Relaxed structures from a DFT study of F on N's site in free-standing monolayer h-BN

They can include metastable forms and reference structures, such as a clean host or a free molecule. Learned potentials proposed many of the starting structures, and made any amorphous part.

A slab (B81FN80, charge +2), relaxed in r2SCAN+rVV10:
162
Lattice="22.4948 0 0 -11.2474 19.4811 0 0 0 16" pbc="T T F"
B 7.511 0.002 7.947
B 10.002 0.002 7.921
B 12.494 0.002 7.927
N 10 1.444 7.925
N 12.496 1.444 7.932
B 8.759 2.169 7.936
B 11.248 2.168 7.927
B 13.736 2.169 7.948
N 8.752 3.61 7.933
N 11.248 3.609 7.926
N 13.743 3.61 7.946
B 7.513 4.337 7.943
B 10.003 4.334 7.925
B 12.493 4.334 7.932
N 7.503 5.775 7.933
N 10 5.774 7.921
N 12.496 5.774 7.926
N 14.992 5.775 7.948
B 6.263 6.503 7.937
B 8.755 6.498 7.921
B 11.248 6.496 7.919
B 13.74 6.498 7.931
N -3.754 7.941 7.948
N 3.754 7.942 7.937
N 6.253 7.939 7.922
N 8.75 7.937 7.915
N 11.248 7.937 7.915
N 13.745 7.937 7.922
N 16.243 7.939 7.934
B -2.507 8.668 7.939
B 0 8.669 7.94
B 2.507 8.668 7.932
B 5.009 8.665 7.921
B 7.505 8.66 7.915
B 10 8.657 7.914
B 12.495 8.657 7.917
B 14.99 8.66 7.923
B 17.487 8.665 7.931
N -5.001 10.102 7.915
N -2.501 10.102 7.914
N 0 10.101 7.912
N 2.501 10.102 7.91
N 5.001 10.102 7.909
N 7.5 10.1 7.912
N 9.998 10.099 7.916
N 12.497 10.099 7.918
N 14.995 10.1 7.917
B -3.752 10.825 7.908
B -1.251 10.827 7.905
B 1.251 10.827 7.903
B 3.753 10.825 7.905
B 6.252 10.821 7.91
B 8.75 10.816 7.918
B 11.248 10.814 7.923
B 13.745 10.816 7.921
B 16.243 10.821 7.914
N -6.249 12.263 7.915
N -3.75 12.265 7.9
N -1.25 12.266 7.892
N 1.25 12.266 7.892
N 3.75 12.266 7.9
N 6.249 12.263 7.915
N 8.748 12.261 7.931
N 11.248 12.26 7.937
N 13.747 12.261 7.93
B -4.998 12.983 7.91
B -2.499 12.987 7.895
B 0 12.988 7.889
B 2.5 12.987 7.896
B 4.999 12.983 7.912
B 7.497 12.975 7.933
B 9.997 12.97 7.947
B 12.498 12.97 7.946
B 14.998 12.975 7.931
N -7.496 14.424 7.949
N -4.999 14.429 7.919
N -2.5 14.43 7.896
N 0 14.431 7.889
N 2.5 14.43 7.9
N 4.999 14.429 7.925
B -6.244 15.141 7.944
B -3.746 15.149 7.912
B 3.747 15.149 7.919
B -1.249 15.152 7.894
B 1.249 15.152 7.897
N -3.749 16.595 7.924
N -1.25 16.596 7.901
N 1.25 16.596 7.905
N 3.749 16.595 7.934
B -2.495 17.316 7.916
B 0 17.317 7.906
B 2.495 17.316 7.924
N -2.498 18.761 7.925
N 0 18.76 7.915
N 2.498 18.761 7.936
B 14.985 0.001 7.963
N 5.012 1.444 8.005
N 7.505 1.445 7.951
N 14.991 1.445 7.969
N 17.483 1.444 8.026
B 3.807 2.183 8.031
B 6.275 2.173 7.974
B 16.221 2.173 7.995
N 3.76 3.614 8.018
N 6.257 3.611 7.967
N 16.239 3.611 7.988
N 18.736 3.614 8.037
B 5.027 4.345 7.982
B 14.982 4.337 7.96
B 17.469 4.345 8.002
B 2.544 4.371 8.026
B 19.952 4.37 8.04
N -2.507 5.784 8.007
N 0 5.778 8.016
N 2.507 5.784 7.995
N 5.006 5.777 7.961
N 17.489 5.777 7.979
B -1.259 6.516 7.994
B 1.26 6.516 7.988
B 3.77 6.512 7.964
B 16.232 6.503 7.953
B 18.726 6.512 7.978
N -1.251 7.939 7.957
N 1.252 7.939 7.952
N 7.497 14.424 7.955
N 9.997 14.421 7.975
N 12.498 14.421 7.973
B 6.244 15.141 7.952
B 8.742 15.124 7.983
B 11.248 15.119 7.993
B 13.753 15.125 7.977
N -8.741 16.582 8.009
N -6.247 16.592 7.965
N 6.248 16.592 7.977
N 8.742 16.582 8.017
N 11.248 16.582 8.032
B -7.484 17.297 8.001
B -4.99 17.311 7.951
B 4.99 17.311 7.965
B 7.484 17.297 8.013
B 9.984 17.256 8.044
B 12.511 17.256 8.039
N -7.494 18.757 8.024
N -4.996 18.76 7.966
N 4.996 18.76 7.983
N 7.494 18.757 8.04
B -6.225 19.479 7.999
B 6.225 19.479 8.018
F -0.001 1.448 8.111
N 2.518 1.434 8.068
N 19.978 1.434 8.082
B 18.689 2.182 8.05
B 1.449 2.281 8.08
B 21.048 2.28 8.089
N -1.251 3.629 8.071
N 1.252 3.63 8.064
B 0 4.373 8.053
N -9.979 18.747 8.073
N 9.979 18.747 8.08
B 11.247 19.243 8.089
B -8.71 19.46 8.058
B 8.71 19.46 8.071

A slab (B81FN80), relaxed in r2SCAN+rVV10:
162
Lattice="22.4948 0 0 -11.2474 19.4811 0 0 0 16" pbc="T T F"
N 17.495 1.428 6.942
B 6.236 15.143 6.944
N 3.733 16.586 6.941
N 6.23 16.583 6.927
N 8.735 16.602 6.942
B 4.981 17.306 6.93
B 7.476 17.302 6.925
N 4.98 18.749 6.927
N 7.464 18.74 6.914
B 3.735 19.475 6.943
B 6.225 19.469 6.925
B 8.699 19.453 6.932
B 9.991 0.002 7.01
B 22.36 0.163 7.038
N 10 1.446 7.018
N 12.498 1.442 6.979
N 14.996 1.437 6.953
N 19.996 1.404 6.956
B 21.319 1.966 7.038
B 18.754 2.138 6.967
B 11.251 2.166 7.002
B 13.749 2.162 6.971
B 16.249 2.154 6.956
N 11.259 3.611 7.009
N 13.759 3.605 6.981
N 16.264 3.596 6.975
N 18.778 3.572 7.003
B 10.011 4.335 7.032
B 12.51 4.331 6.997
B 15.013 4.322 6.982
B 17.524 4.306 6.995
N 17.521 5.747 7.011
N 10.013 5.779 7.031
N 12.512 5.775 7.001
N 15.014 5.766 6.992
B -3.713 6.447 7.036
B 8.764 6.503 7.048
B 11.263 6.5 7.013
B 13.764 6.494 6.996
B 16.269 6.48 7.002
N -3.729 7.901 7.027
N 8.762 7.946 7.032
N 11.261 7.945 7.009
N 13.761 7.939 6.998
N 16.262 7.926 7.004
B -4.98 8.639 7.012
B -2.486 8.63 7.034
B 7.51 8.667 7.033
B 10.011 8.668 7.014
B 12.511 8.666 7.001
B 15.012 8.658 7
N -4.993 10.09 7.008
N -2.497 10.08 7.018
N -0.001 10.082 7.03
N 2.498 10.09 7.031
N 5.003 10.102 7.022
N 7.507 10.109 7.01
N 10.008 10.113 7.002
N 12.506 10.112 6.998
N 15.003 10.105 7
B -6.243 10.826 7.004
B -3.746 10.813 7.01
B -1.251 10.807 7.016
B 1.246 10.809 7.019
B 3.747 10.816 7.013
B 6.252 10.825 7.004
B 8.756 10.833 6.998
B 11.256 10.837 6.997
B 13.754 10.836 7
N -6.255 12.276 7.007
N -3.756 12.262 7.006
N -1.257 12.255 7.002
N 1.242 12.254 6.996
N 3.743 12.258 6.988
N 6.248 12.267 6.981
N 8.752 12.277 6.982
N 11.251 12.284 6.992
N 13.745 12.285 7.004
B -7.505 13.013 7.011
B -5.006 12.995 7.009
B -2.507 12.983 7.002
B -0.009 12.978 6.993
B 2.49 12.978 6.983
B 4.992 12.981 6.974
B 7.497 12.991 6.972
B 10 13.005 6.983
B 12.497 13.013 7.001
N -5.016 14.443 7.017
N -2.513 14.429 7.001
N -0.013 14.423 6.983
N 2.487 14.421 6.966
N 4.988 14.422 6.954
N 7.492 14.433 6.954
N -7.519 14.466 7.026
N 9.997 14.452 6.975
N 12.488 14.464 7.01
B -1.262 15.149 6.992
B 1.237 15.144 6.971
B 3.736 15.143 6.953
B -8.771 15.206 7.034
B -6.266 15.178 7.032
B -3.763 15.158 7.014
B 8.74 15.16 6.956
B 11.241 15.188 6.995
N -3.767 16.603 7.028
N -1.264 16.594 6.994
N 1.236 16.589 6.965
N 11.233 16.641 7.002
B -2.513 17.32 7.017
B -0.013 17.314 6.981
B 2.485 17.31 6.952
B 9.979 17.337 6.967
N -2.509 18.764 7.028
N -0.01 18.758 6.985
N 2.487 18.754 6.953
N 9.964 18.779 6.956
B 1.241 19.479 6.972
B 7.49 0.008 7.067
N 7.504 1.451 7.079
B 6.261 2.177 7.139
B 8.755 2.171 7.051
N -1.165 3.457 7.132
N 6.268 3.619 7.15
N 8.761 3.614 7.057
B -2.434 4.235 7.065
B 7.515 4.339 7.095
N -2.459 5.699 7.071
N 7.515 5.782 7.082
B -1.225 6.446 7.097
B 3.766 6.498 7.141
B 6.266 6.503 7.096
N -1.238 7.898 7.059
N 1.255 7.916 7.097
N 3.759 7.937 7.083
N 6.261 7.945 7.059
B 0.005 8.635 7.062
B 2.502 8.647 7.07
B 5.008 8.661 7.054
N -6.276 16.625 7.057
N -8.791 16.666 7.07
B -5.017 17.332 7.06
B -10.046 17.42 7.064
B -7.527 17.362 7.094
N -5.015 18.775 7.093
N -10.085 18.908 7.131
B 4.984 0.021 7.163
N 5.011 1.461 7.195
B 5.024 4.344 7.213
N 0.02 5.719 7.178
N 2.521 5.773 7.198
N 5.019 5.783 7.151
B 1.26 6.47 7.165
N -7.534 18.803 7.176
B 2.466 0.065 7.306
N 3.783 3.627 7.345
B 0.039 4.267 7.307
B 3.78 2.186 7.358
B 2.534 4.345 7.36
N 2.543 1.476 7.569
N 1.301 3.628 7.57
B 1.439 2.273 8.031
F 0.714 1.854 9.086

A slab (B81FN80, charge +1, net moment 1 μB), relaxed in r2SCAN+rVV10:
162
Lattice="22.4948 0 0 -11.2474 19.4811 0 0 0 16" pbc="T T F"
B 7.501 0.005 7.247
B 9.996 0.002 7.221
B 12.49 0 7.219
N 7.503 1.447 7.234
N 9.999 1.445 7.209
N 12.495 1.443 7.211
N 14.99 1.441 7.214
N 17.484 1.437 7.21
N 19.975 1.419 7.202
B 8.755 2.169 7.212
B 11.247 2.167 7.204
B 13.74 2.166 7.21
B 16.229 2.166 7.214
B 18.708 2.166 7.216
B 21.12 2.192 7.229
N 8.755 3.611 7.202
N 11.251 3.61 7.197
N 13.749 3.608 7.206
N 16.248 3.606 7.216
N 18.753 3.598 7.233
B 7.511 4.337 7.217
B 10.004 4.334 7.194
B 12.498 4.332 7.2
B 14.994 4.332 7.212
B 17.491 4.33 7.228
N 7.507 5.777 7.207
N 10.004 5.776 7.191
N 12.502 5.774 7.199
N 15.001 5.772 7.214
N 17.502 5.766 7.236
B 6.262 6.501 7.222
B 8.757 6.499 7.196
B 11.253 6.497 7.195
B 13.749 6.496 7.208
B 16.247 6.494 7.226
N 3.756 7.939 7.248
N 6.256 7.941 7.211
N 8.754 7.941 7.196
N 11.253 7.94 7.199
N 13.751 7.938 7.211
N 16.25 7.934 7.229
B -4.996 8.655 7.24
B 5.007 8.661 7.225
B 7.506 8.661 7.203
B 10.004 8.661 7.199
B 12.501 8.66 7.207
B 14.999 8.659 7.222
N -4.997 10.098 7.239
N 2.5 10.097 7.246
N 5.001 10.101 7.223
N 7.502 10.103 7.208
N 10.002 10.104 7.206
N 12.501 10.104 7.214
N 14.999 10.102 7.226
B -6.248 10.823 7.234
B -3.749 10.82 7.245
B 3.75 10.82 7.234
B 6.251 10.821 7.217
B 8.752 10.822 7.21
B 11.251 10.823 7.213
B 13.749 10.824 7.223
N -6.251 12.269 7.237
N -3.752 12.264 7.243
N -1.253 12.261 7.247
N 1.247 12.261 7.245
N 3.747 12.262 7.233
N 6.248 12.264 7.223
N 8.75 12.267 7.217
N 11.249 12.269 7.22
N 13.747 12.271 7.23
B -7.499 12.991 7.238
B -5.001 12.989 7.242
B -2.502 12.986 7.245
B -0.003 12.984 7.246
B 2.496 12.983 7.239
B 4.996 12.981 7.229
B 7.496 12.98 7.221
B 9.998 12.983 7.22
B 12.498 12.988 7.228
N -7.505 14.441 7.248
N -5.005 14.435 7.245
N -2.505 14.43 7.244
N -0.005 14.427 7.243
N 2.494 14.426 7.237
N 4.994 14.426 7.23
N 7.494 14.426 7.223
N 9.997 14.433 7.222
N 12.495 14.438 7.237
B 1.244 15.148 7.239
B 3.742 15.146 7.233
B 6.24 15.141 7.225
B 8.741 15.136 7.22
B 11.246 15.147 7.23
B -3.753 15.154 7.246
B -1.254 15.151 7.242
N -3.756 16.599 7.249
N -1.255 16.595 7.238
N 1.244 16.593 7.235
N 3.742 16.591 7.23
N 6.239 16.588 7.22
N 8.737 16.587 7.214
N 11.243 16.606 7.233
B -2.503 17.318 7.24
B -0.006 17.315 7.233
B 2.49 17.313 7.23
B 4.985 17.309 7.222
B 7.479 17.298 7.211
B 9.98 17.282 7.218
N 7.48 18.749 7.201
N -2.502 18.762 7.233
N -0.004 18.759 7.224
N 2.493 18.757 7.224
N 4.988 18.755 7.217
N 9.967 18.754 7.202
B 11.209 19.359 7.228
B 3.735 19.479 7.219
B 6.223 19.474 7.208
B 8.704 19.456 7.194
B 5.007 0.011 7.329
N 5.01 1.452 7.328
B 6.264 2.174 7.267
N -1.213 3.57 7.323
N 6.26 3.614 7.256
B 5.021 4.342 7.305
B 19.996 4.323 7.275
N -2.487 5.752 7.284
N 2.513 5.777 7.337
N 5.011 5.779 7.261
B -3.746 6.487 7.257
B -1.239 6.485 7.305
B 1.263 6.495 7.341
B 3.765 6.502 7.277
N -3.743 7.926 7.252
N -1.244 7.922 7.277
N 1.254 7.93 7.292
B -2.496 8.652 7.26
B 0.004 8.654 7.278
B 2.505 8.658 7.262
N -2.498 10.093 7.252
N 0 10.094 7.26
B -1.25 10.819 7.253
B 1.25 10.819 7.251
B -8.752 15.158 7.253
B -6.252 15.158 7.252
N -8.759 16.615 7.278
N -6.258 16.607 7.267
B -7.5 17.33 7.296
B -5.001 17.322 7.265
B 12.492 17.32 7.271
N -10.011 18.81 7.318
N -5.003 18.767 7.278
B 3.786 2.183 7.449
N 3.771 3.62 7.417
N 0.012 5.753 7.37
N -7.508 18.779 7.36
B 2.516 0.033 7.463
B 0.037 4.326 7.469
B 2.535 4.351 7.454
N 2.536 1.463 7.651
N 1.286 3.628 7.655
B 1.409 2.255 8.013
F 0.445 1.697 8.809

A slab (B81FN80, charge +1, net moment 1 μB), relaxed in r2SCAN+rVV10:
162
Lattice="22.4948 0 0 -11.2474 19.4811 0 0 0 16" pbc="T T F"
B 21.122 2.235 7.281
N 19.977 1.45 7.542
N -1.267 3.621 7.535
B 18.712 2.18 7.627
N 18.73 3.617 7.616
B 19.965 4.352 7.627
B 12.498 0.001 7.732
B 14.995 0.004 7.738
N 9.999 1.443 7.749
N 12.495 1.444 7.727
N 14.991 1.447 7.731
N 17.486 1.45 7.711
B 11.247 2.167 7.735
B 13.74 2.169 7.729
B 16.23 2.173 7.719
N 11.243 3.609 7.736
N 13.74 3.611 7.736
N 16.236 3.613 7.713
B 9.996 4.332 7.749
B 12.491 4.333 7.742
B 14.984 4.336 7.737
B 17.476 4.341 7.686
N -2.511 5.778 7.721
N 17.486 5.778 7.727
B 18.73 6.503 7.745
N 1.255 16.595 7.748
B 2.503 17.317 7.747
N 0.003 18.759 7.742
N 2.503 18.761 7.735
B 10.003 -0.001 7.755
B 17.492 0.009 7.753
B 19.989 0.027 7.788
N 7.503 1.441 7.798
B 6.264 2.165 7.83
B 8.754 2.166 7.767
N 6.247 3.605 7.811
N 8.746 3.608 7.762
B -0.027 4.324 7.765
B 5.004 4.33 7.838
B 7.501 4.331 7.781
N -0.009 5.754 7.796
N 2.489 5.752 7.844
N 4.994 5.766 7.811
N 7.495 5.771 7.776
N 9.993 5.774 7.754
N 12.491 5.775 7.76
N 14.988 5.777 7.76
B -1.26 6.494 7.76
B 1.243 6.486 7.827
B 3.747 6.487 7.815
B 6.249 6.494 7.788
B 8.746 6.496 7.766
B 11.243 6.497 7.766
B 13.738 6.498 7.776
B 16.234 6.5 7.764
N -3.755 7.939 7.787
N -1.253 7.93 7.785
N 1.246 7.923 7.81
N 3.745 7.926 7.795
N 6.245 7.934 7.782
N 8.744 7.938 7.774
N 11.243 7.939 7.79
N 13.741 7.94 7.808
N 16.24 7.94 7.8
B -2.504 8.658 7.795
B -0.003 8.654 7.796
B 2.498 8.653 7.796
B 4.997 8.655 7.786
B 7.497 8.659 7.78
B 9.995 8.66 7.792
B 12.492 8.66 7.816
B 14.99 8.661 7.822
B 17.489 8.661 7.809
N -5.001 10.101 7.837
N -2.499 10.097 7.812
N 0.001 10.094 7.791
N 2.5 10.094 7.782
N 4.998 10.098 7.783
N 7.497 10.103 7.789
N 9.995 10.104 7.818
B -3.75 10.82 7.831
B -1.249 10.819 7.799
B 1.251 10.819 7.781
B 3.75 10.82 7.779
B 6.249 10.823 7.788
B 8.747 10.824 7.814
N -3.747 12.262 7.841
N -1.247 12.261 7.795
N 1.253 12.262 7.771
N 3.753 12.264 7.776
N 6.252 12.269 7.797
N 8.749 12.27 7.84
B -2.496 12.983 7.815
B 0.003 12.984 7.776
B 2.503 12.986 7.77
B 5.002 12.989 7.787
B 7.501 12.991 7.827
N -2.495 14.427 7.81
N 0.005 14.428 7.767
N 2.505 14.43 7.764
N 5.006 14.435 7.79
N 7.506 14.44 7.847
B -3.743 15.146 7.841
B -1.245 15.149 7.781
B 1.254 15.15 7.758
B 3.753 15.153 7.772
B 6.253 15.157 7.822
N -3.744 16.591 7.836
N -1.245 16.593 7.77
N 3.756 16.598 7.764
N 6.259 16.606 7.827
B -2.492 17.313 7.794
B 0.005 17.315 7.751
B 5.002 17.321 7.782
N -2.495 18.757 7.782
N 5.004 18.766 7.757
N 7.511 18.777 7.815
B -3.738 19.479 7.814
N 5.011 1.438 7.893
B 3.786 2.166 7.943
N 3.744 3.599 7.902
B 2.5 4.323 7.907
N 12.494 10.103 7.85
N 14.993 10.102 7.854
B 11.245 10.823 7.852
B 13.744 10.821 7.87
B 16.244 10.821 7.859
N -6.248 12.263 7.882
N 11.246 12.269 7.886
N 13.746 12.266 7.899
B -7.496 12.98 7.904
B -4.996 12.982 7.868
B 9.998 12.987 7.88
B 12.497 12.983 7.911
N -7.494 14.425 7.928
N -4.994 14.426 7.877
N 10 14.437 7.914
N 12.498 14.432 7.944
B -6.241 15.142 7.912
B 8.753 15.158 7.891
N -6.24 16.589 7.926
N 8.76 16.615 7.91
B -4.987 17.309 7.879
B 7.502 17.328 7.861
N -4.991 18.755 7.87
B -6.226 19.475 7.925
N 1.217 3.574 7.983
B -8.74 15.136 7.953
B 11.249 15.146 7.953
N -8.737 16.586 7.988
N 11.252 16.604 7.998
B -9.98 17.284 8.024
B -7.481 17.3 7.978
B 10.004 17.322 7.977
N -7.483 18.752 8.008
N 10.012 18.809 8.026
N 2.526 1.429 8.077
N -9.971 18.745 8.12
B -8.708 19.46 8.09
B 1.367 2.196 8.158
B 11.281 19.37 8.193
F 0.206 1.331 8.719

A slab (B81FN80, charge +2), relaxed in HSE06:
162
Lattice="22.4557 0 0 -11.2278 19.4472 0 0 0 16" pbc="T T F"
F 0 1.44 7.946
N 19.942 1.431 7.948
B 21.01 2.275 7.949
N 9.963 18.715 7.949
B 11.228 19.218 7.948
B 7.498 0.001 8.01
B 9.984 0.002 8.023
B 12.472 0.002 8.018
B 14.958 0.001 7.998
N 2.514 1.431 7.96
N 5.004 1.441 7.982
N 7.492 1.442 8.004
N 9.982 1.442 8.014
N 12.473 1.442 8.007
N 14.964 1.442 7.987
N 17.452 1.441 7.964
B 3.8 2.178 7.973
B 6.264 2.169 7.994
B 8.744 2.166 8.008
B 11.228 2.165 8.008
B 13.712 2.166 7.994
B 16.192 2.169 7.973
B 18.656 2.178 7.955
B 1.446 2.275 7.957
N -1.249 3.623 7.955
N 1.249 3.623 7.964
N 3.753 3.607 7.979
N 6.246 3.605 7.996
N 8.737 3.604 8.005
N 11.228 3.603 8.001
N 13.719 3.604 7.987
N 16.21 3.605 7.969
N 18.703 3.607 7.957
B 5.018 4.338 7.992
B 7.5 4.33 8.002
B 9.985 4.326 8.003
B 12.471 4.326 7.993
B 14.955 4.33 7.978
B 17.438 4.338 7.965
B 0 4.365 7.966
B 2.539 4.362 7.978
B 19.917 4.362 7.961
N -2.503 5.773 7.974
N 0 5.768 7.982
N 2.503 5.773 7.993
N 4.997 5.767 8.002
N 7.49 5.765 8.006
N 9.982 5.764 8.001
N 12.474 5.764 7.99
N 14.966 5.765 7.979
N 17.458 5.767 7.972
B -1.258 6.504 7.987
B 1.258 6.504 7.996
B 3.763 6.501 8.005
B 6.252 6.491 8.009
B 8.74 6.487 8.006
B 11.228 6.485 7.996
B 13.716 6.487 7.985
B 16.204 6.491 7.979
B 18.693 6.501 7.98
N -3.748 7.928 7.995
N -1.249 7.925 8.005
N 1.249 7.925 8.015
N 3.748 7.928 8.02
N 6.242 7.925 8.018
N 8.735 7.924 8.008
N 11.228 7.923 7.996
N 13.721 7.924 7.988
N 16.214 7.925 7.987
B 7.492 8.645 8.015
B 9.983 8.642 8.002
B 12.473 8.642 7.992
B 14.964 8.645 7.99
B -2.503 8.653 8.008
B 0 8.654 8.02
B 2.503 8.653 8.026
B 5 8.65 8.025
B 17.456 8.65 7.997
N -4.992 10.085 8.008
N -2.497 10.085 8.024
N 0 10.084 8.037
N 2.497 10.085 8.04
N 4.993 10.085 8.033
N 7.487 10.083 8.017
N 9.981 10.081 8.001
N 12.475 10.081 7.991
N 14.969 10.083 7.995
B -3.746 10.806 8.021
B -1.249 10.808 8.037
B 1.249 10.808 8.045
B 3.746 10.806 8.041
B 6.241 10.802 8.026
B 8.735 10.797 8.007
B 11.228 10.796 7.993
B 13.721 10.797 7.992
B 16.215 10.802 8.003
N -6.238 12.242 8.007
N -3.743 12.244 8.029
N -1.248 12.244 8.047
N 3.743 12.244 8.045
N 6.238 12.242 8.025
N 8.733 12.24 8.002
N 11.228 12.239 7.988
N 13.723 12.24 7.99
B 9.98 12.948 7.989
B 12.476 12.948 7.984
B -4.99 12.961 8.019
B -2.495 12.965 8.041
B 4.99 12.961 8.033
B 7.484 12.953 8.009
B 14.972 12.953 7.996
N -7.483 14.399 7.992
N -4.99 14.404 8.018
N -2.495 14.405 8.043
N 2.496 14.405 8.048
N 4.99 14.404 8.027
N 7.484 14.399 8
N 9.98 14.396 7.979
N 12.476 14.396 7.976
B -6.233 15.114 8.002
B -3.74 15.122 8.03
B -1.247 15.125 8.048
B 1.247 15.125 8.049
B 3.74 15.122 8.034
B 6.233 15.114 8.007
B 8.727 15.099 7.982
B 11.228 15.093 7.971
B 13.729 15.099 7.978
N -8.727 16.554 7.97
N -6.236 16.563 7.996
N -3.742 16.566 8.025
N -1.248 16.567 8.043
N 1.248 16.567 8.042
N 3.743 16.566 8.023
N 6.236 16.563 7.995
N 8.727 16.554 7.97
N 11.228 16.554 7.96
B 9.967 17.228 7.959
B 12.489 17.228 7.959
B -7.471 17.267 7.979
B -4.981 17.281 8.007
B -2.491 17.286 8.031
B 0 17.287 8.039
B 2.491 17.286 8.028
B 4.981 17.281 8.003
B 7.471 17.267 7.976
N -9.963 18.715 7.952
N -7.48 18.724 7.972
N -4.987 18.727 8.001
N -2.494 18.728 8.023
N 0 18.728 8.029
N 2.494 18.728 8.016
N 4.987 18.727 7.99
N 7.48 18.724 7.964
B -8.695 19.425 7.96
B -6.214 19.445 7.985
B 6.214 19.445 7.972
B 8.695 19.425 7.953
N 1.248 12.244 8.053
B 0 12.966 8.053
B 2.495 12.965 8.05
N 0 14.405 8.054

A slab (B81FN80, charge +1, net moment 1 μB), relaxed in HSE06:
162
Lattice="22.4557 0 0 -11.2278 19.4472 0 0 0 16" pbc="T T F"
B 14.956 -0.002 7.13
N 14.964 1.439 7.134
N 17.454 1.435 7.141
B 13.716 2.163 7.145
B 16.201 2.162 7.143
N 13.725 3.602 7.15
N 8.735 12.246 7.148
B 7.483 12.957 7.144
N 4.985 14.4 7.14
N 7.481 14.401 7.133
B 3.735 15.119 7.147
B 6.229 15.114 7.129
B 8.726 15.11 7.144
N 3.735 16.562 7.134
N 6.228 16.559 7.12
N 8.722 16.558 7.144
B 2.486 17.283 7.148
B 4.976 17.278 7.122
B 7.467 17.268 7.128
N 2.488 18.725 7.142
N 4.979 18.722 7.121
N 7.467 18.716 7.127
B 6.213 19.44 7.127
B 9.978 0.002 7.214
B 12.468 0 7.161
N 9.981 1.443 7.207
N 12.473 1.441 7.157
N 19.94 1.417 7.176
B 8.739 2.166 7.238
B 11.227 2.164 7.178
B 18.676 2.163 7.176
B 21.083 2.187 7.247
N 8.74 3.605 7.228
N 11.232 3.604 7.174
N 16.221 3.6 7.161
N 18.722 3.591 7.213
B 9.987 4.326 7.195
B 12.477 4.325 7.16
B 14.968 4.324 7.159
B 17.462 4.322 7.196
N 7.494 5.767 7.241
N 9.987 5.766 7.186
N 12.48 5.764 7.161
N 14.975 5.762 7.171
N 17.472 5.756 7.218
B 8.742 6.487 7.202
B 11.233 6.486 7.169
B 13.726 6.485 7.167
B 16.22 6.483 7.198
N 6.245 7.927 7.226
N 8.739 7.927 7.185
N 11.233 7.926 7.165
N 13.728 7.924 7.174
N 16.223 7.92 7.211
B -4.987 8.64 7.24
B 4.998 8.646 7.236
B 7.492 8.646 7.193
B 9.986 8.646 7.168
B 12.48 8.646 7.169
B 14.973 8.644 7.196
N -4.989 10.08 7.246
N 2.496 10.079 7.247
N 4.992 10.084 7.205
N 7.489 10.086 7.172
N 9.985 10.087 7.16
N 12.479 10.087 7.174
N 14.973 10.085 7.208
B -6.237 10.805 7.233
B 1.247 10.8 7.248
B 3.743 10.801 7.211
B 6.24 10.802 7.176
B 8.736 10.803 7.158
B 11.231 10.805 7.166
B 13.725 10.806 7.196
N -6.24 12.248 7.247
N 1.244 12.239 7.221
N 3.74 12.241 7.184
N 6.237 12.242 7.155
N 11.23 12.249 7.17
N 13.723 12.25 7.211
B -7.487 12.969 7.24
B -0.004 12.961 7.228
B 2.491 12.96 7.191
B 4.987 12.958 7.158
B 9.981 12.962 7.157
B 12.476 12.966 7.197
N -0.005 14.402 7.213
N 2.49 14.401 7.171
N 9.98 14.409 7.16
N 12.473 14.414 7.216
B -1.252 15.124 7.23
B 1.241 15.122 7.185
B 11.227 15.122 7.194
N -1.253 16.566 7.224
N 1.241 16.564 7.173
N 11.224 16.579 7.212
B -0.006 17.285 7.194
B 9.963 17.253 7.178
N -2.499 18.73 7.249
N -0.005 18.727 7.187
N 9.949 18.721 7.18
B 11.188 19.325 7.248
B 8.689 19.422 7.152
B 7.487 0.005 7.288
N 7.49 1.445 7.282
B 6.254 2.171 7.333
N 6.25 3.608 7.323
B -2.492 4.313 7.286
B 7.498 4.329 7.262
N -2.482 5.741 7.305
N 5.003 5.769 7.322
B -3.738 6.475 7.262
B -1.237 6.473 7.342
B 3.759 6.491 7.332
B 6.251 6.49 7.261
N -3.737 7.911 7.264
N -1.242 7.907 7.311
N 1.252 7.916 7.331
N 3.749 7.925 7.281
B -2.491 8.636 7.282
B 0.004 8.638 7.308
B 2.501 8.643 7.287
N -2.494 10.075 7.271
N 0 10.076 7.275
B -3.742 10.801 7.26
B -1.248 10.799 7.266
N -3.746 12.243 7.261
N -1.251 12.24 7.25
B -4.992 12.967 7.261
B -2.498 12.963 7.255
N -7.492 14.416 7.264
N -4.997 14.411 7.273
N -2.501 14.405 7.252
B -8.737 15.133 7.26
B -6.242 15.133 7.283
B -3.747 15.128 7.269
N -8.745 16.588 7.302
N -6.248 16.579 7.311
N -3.75 16.57 7.278
B -9.986 17.292 7.284
B -7.488 17.301 7.34
B -4.992 17.293 7.309
B -2.499 17.288 7.251
N -4.994 18.734 7.332
B 4.997 0.011 7.393
N 5.002 1.45 7.402
N -1.209 3.562 7.353
B 5.013 4.335 7.377
N 0.012 5.742 7.419
N 2.509 5.768 7.402
B 1.261 6.483 7.393
N -7.496 18.747 7.418
N -9.995 18.78 7.351
B 2.51 0.035 7.518
B 3.78 2.18 7.526
N 3.766 3.615 7.496
B 0.038 4.317 7.519
B 2.53 4.344 7.526
N 2.531 1.46 7.72
N 1.283 3.623 7.72
B 1.406 2.252 8.086
F 0.448 1.701 8.88
